Relaxed structures: Zr(0001) on LaScO3(100) (orthorhombic perovskite structure)

The metal film is strained to fit the substrate, and the learned potential PET-MAD placed it. DFT then relaxed the substrate's upper half and the film's two nearest planes, with the rest of the film rigid.

The substrate's slab alone (16 La, 48 O and 16 Sc atoms), relaxed in r2SCAN+rVV10:
80
Lattice="0 5.6646 0 -16.1427 0 0 0 0 31.1603" pbc="T T F"
O -16.024 0.891 5.5
O -12.227 0.891 5.501
O -7.952 0.891 5.5
O -4.155 0.891 5.501
O -14.126 3.338 6.114
O -6.054 3.338 6.114
La -10.09 0.109 6.211
La -2.018 0.109 6.211
Sc -16.042 2.668 6.434
Sc -12.209 2.668 6.433
Sc -7.97 2.668 6.434
Sc -4.138 2.668 6.433
O -10.089 2.457 6.499
O -2.018 2.457 6.499
La -14.126 5.635 6.536
La -6.055 5.635 6.536
O -11.725 4.466 7.526
O -8.454 4.466 7.526
O -3.653 4.466 7.526
O -0.382 4.466 7.526
O -15.73 1.718 8.153
O -12.518 1.719 8.154
O -7.659 1.718 8.153
O -4.447 1.719 8.154
La -10.09 2.933 8.971
La -2.019 2.933 8.971
O -14.125 5.099 9.076
O -6.054 5.099 9.076
Sc -16.12 5.636 9.234
Sc -12.13 5.636 9.233
Sc -8.049 5.636 9.234
Sc -4.059 5.636 9.233
O -10.089 0.529 9.326
O -2.018 0.529 9.326
La -14.125 2.774 9.602
La -6.054 2.774 9.602
O -11.69 3.99 10.446
O -8.489 3.99 10.446
O -3.618 3.99 10.446
O -0.418 3.99 10.446
O -7.638 1.169 10.895
O -15.753 1.152 10.978
O -12.528 1.151 10.979
O -4.421 1.155 10.961
La -2.033 5.605 11.825
La -10.046 5.592 11.92
Sc -8.108 2.812 12.14
O -6.052 3.343 12.084
O -14.138 3.352 12.082
Sc -12.096 2.797 12.169
Sc -4.005 2.8 12.172
Sc -0.034 2.801 12.189
O -10.1 2.252 12.349
La -14.143 0.09 12.428
La -6.022 0.074 12.385
O -2.025 2.266 12.357
O -11.735 4.559 13.229
O -3.68 4.544 13.272
O -0.43 4.552 13.26
O -7.611 1.423 13.538
O -8.447 4.317 13.571
O -15.766 1.635 13.901
O -4.443 1.596 13.856
O -12.495 1.661 13.907
La -10.11 2.819 14.883
La -2.047 2.792 14.897
O -14.147 5.272 14.895
La -6.085 2.933 15.016
Sc -12.035 5.501 14.951
Sc -3.98 5.486 15.022
Sc -0.119 5.495 14.983
Sc -8.077 0.32 15.079
O -10.122 0.433 15.113
O -6.105 5.323 15.057
La -14.141 2.937 15.211
O -2.053 0.491 15.304
O -11.972 3.736 15.922
O -3.948 3.672 15.882
O -0.126 3.728 15.925
O -8.027 2.126 16.003

The strained film alone (40 Zr atoms), relaxed in r2SCAN+rVV10:
40
Lattice="0 5.6646 0 -16.1427 0 0 0 0 31.1603" pbc="T T F"
Zr -10.018 1.334 17.922
Zr -6.811 1.336 17.982
Zr -3.564 1.326 17.988
Zr -0.328 1.325 17.959
Zr -13.25 1.351 17.982
Zr -14.877 4.179 17.961
Zr -11.623 4.169 17.979
Zr -8.419 4.182 17.981
Zr -5.176 4.173 17.955
Zr -1.948 4.182 17.962
Zr -14.875 0.35 20.383
Zr -5.19 0.342 20.385
Zr -1.951 0.342 20.385
Zr -11.624 0.362 20.383
Zr -8.438 0.353 20.381
Zr -10.023 3.15 20.385
Zr -13.269 3.201 20.387
Zr -6.786 3.199 20.386
Zr -3.574 3.188 20.386
Zr -0.349 3.176 20.378
Zr -13.258 1.373 23.038
Zr -10.03 1.373 23.038
Zr -6.801 1.373 23.038
Zr -3.573 1.373 23.038
Zr -0.344 1.373 23.038
Zr -14.873 4.206 23.038
Zr -11.644 4.206 23.038
Zr -8.415 4.206 23.038
Zr -5.187 4.206 23.038
Zr -1.958 4.206 23.038
Zr -14.873 0.429 25.607
Zr -11.644 0.429 25.607
Zr -8.416 0.429 25.607
Zr -5.187 0.429 25.607
Zr -1.958 0.429 25.607
Zr -13.258 3.261 25.607
Zr -10.03 3.261 25.607
Zr -6.801 3.261 25.607
Zr -3.573 3.261 25.607
Zr -0.344 3.261 25.607

The substrate's slab alone (16 La, 48 O and 16 Sc atoms), relaxed in r2SCAN+rVV10:
80
Lattice="0 5.6646 0 -16.1427 0 0 0 0 31.1603" pbc="T T F"
O -16.024 0.891 5.5
O -12.227 0.891 5.501
O -7.952 0.891 5.5
O -4.155 0.891 5.501
O -14.126 3.338 6.114
O -6.054 3.338 6.114
La -10.09 0.109 6.211
La -2.018 0.109 6.211
Sc -16.042 2.668 6.434
Sc -12.209 2.668 6.433
Sc -7.97 2.668 6.434
Sc -4.138 2.668 6.433
O -10.089 2.457 6.499
O -2.018 2.457 6.499
La -14.126 5.635 6.536
La -6.055 5.635 6.536
O -11.725 4.466 7.526
O -8.454 4.466 7.526
O -3.653 4.466 7.526
O -0.382 4.466 7.526
O -15.73 1.718 8.153
O -12.518 1.719 8.154
O -7.659 1.718 8.153
O -4.447 1.719 8.154
La -10.09 2.933 8.971
La -2.019 2.933 8.971
O -14.125 5.099 9.076
O -6.054 5.099 9.076
Sc -16.12 5.636 9.234
Sc -12.13 5.636 9.233
Sc -8.049 5.636 9.234
Sc -4.059 5.636 9.233
O -10.089 0.529 9.326
O -2.018 0.529 9.326
La -14.125 2.774 9.602
La -6.054 2.774 9.602
O -11.69 3.99 10.446
O -8.489 3.99 10.446
O -3.618 3.99 10.446
O -0.418 3.99 10.446
O -15.725 1.158 10.974
O -12.525 1.158 10.974
O -7.654 1.158 10.974
O -4.453 1.158 10.974
La -10.09 5.606 11.819
La -2.019 5.606 11.819
O -14.126 3.361 12.096
O -6.054 3.361 12.096
Sc -12.085 2.803 12.186
Sc -8.095 2.803 12.186
Sc -4.013 2.803 12.186
Sc -0.024 2.803 12.186
O -10.09 2.267 12.344
O -2.019 2.267 12.344
La -14.125 0.102 12.449
La -6.053 0.102 12.449
O -8.485 4.549 13.267
O -0.414 4.549 13.267
O -11.697 4.551 13.266
O -3.626 4.551 13.266
O -15.762 1.632 13.892
O -12.49 1.633 13.892
O -7.69 1.632 13.892
O -4.419 1.633 13.892
La -10.089 2.802 14.883
La -2.017 2.802 14.883
O -14.126 5.29 14.921
O -6.054 5.29 14.921
Sc -12.006 5.5 14.986
Sc -8.174 5.5 14.986
Sc -3.935 5.5 14.986
Sc -0.102 5.5 14.986
La -14.125 2.941 15.206
La -6.054 2.941 15.206
O -10.09 0.505 15.306
O -2.018 0.505 15.306
O -11.988 3.723 15.918
O -8.191 3.723 15.919
O -3.917 3.723 15.918
O -0.119 3.723 15.919

The strained film alone (40 Zr atoms), relaxed in r2SCAN+rVV10:
40
Lattice="0 5.6646 0 -16.1427 0 0 0 0 31.1603" pbc="T T F"
Zr -13.407 2.496 17.918
Zr -10.178 2.496 17.918
Zr -6.95 2.496 17.918
Zr -3.721 2.496 17.918
Zr -0.493 2.496 17.918
Zr -15.021 5.329 17.918
Zr -11.793 5.329 17.918
Zr -8.564 5.329 17.918
Zr -5.336 5.329 17.918
Zr -2.107 5.329 17.918
Zr -15.012 1.531 20.35
Zr -11.784 1.531 20.35
Zr -8.555 1.531 20.35
Zr -5.326 1.531 20.35
Zr -2.098 1.531 20.35
Zr -13.398 4.363 20.35
Zr -10.169 4.363 20.35
Zr -6.941 4.363 20.35
Zr -3.712 4.363 20.35
Zr -0.484 4.363 20.35
Zr -13.39 2.492 22.988
Zr -10.162 2.492 22.988
Zr -6.933 2.492 22.988
Zr -3.705 2.492 22.988
Zr -0.476 2.492 22.988
Zr -15.005 5.325 22.988
Zr -11.776 5.325 22.988
Zr -8.547 5.325 22.988
Zr -5.319 5.325 22.988
Zr -2.09 5.325 22.988
Zr -15.005 1.548 25.557
Zr -11.776 1.548 25.557
Zr -8.548 1.548 25.557
Zr -5.319 1.548 25.557
Zr -2.09 1.548 25.557
Zr -13.39 4.38 25.557
Zr -10.162 4.38 25.557
Zr -6.933 4.38 25.557
Zr -3.705 4.38 25.557
Zr -0.476 4.38 25.557
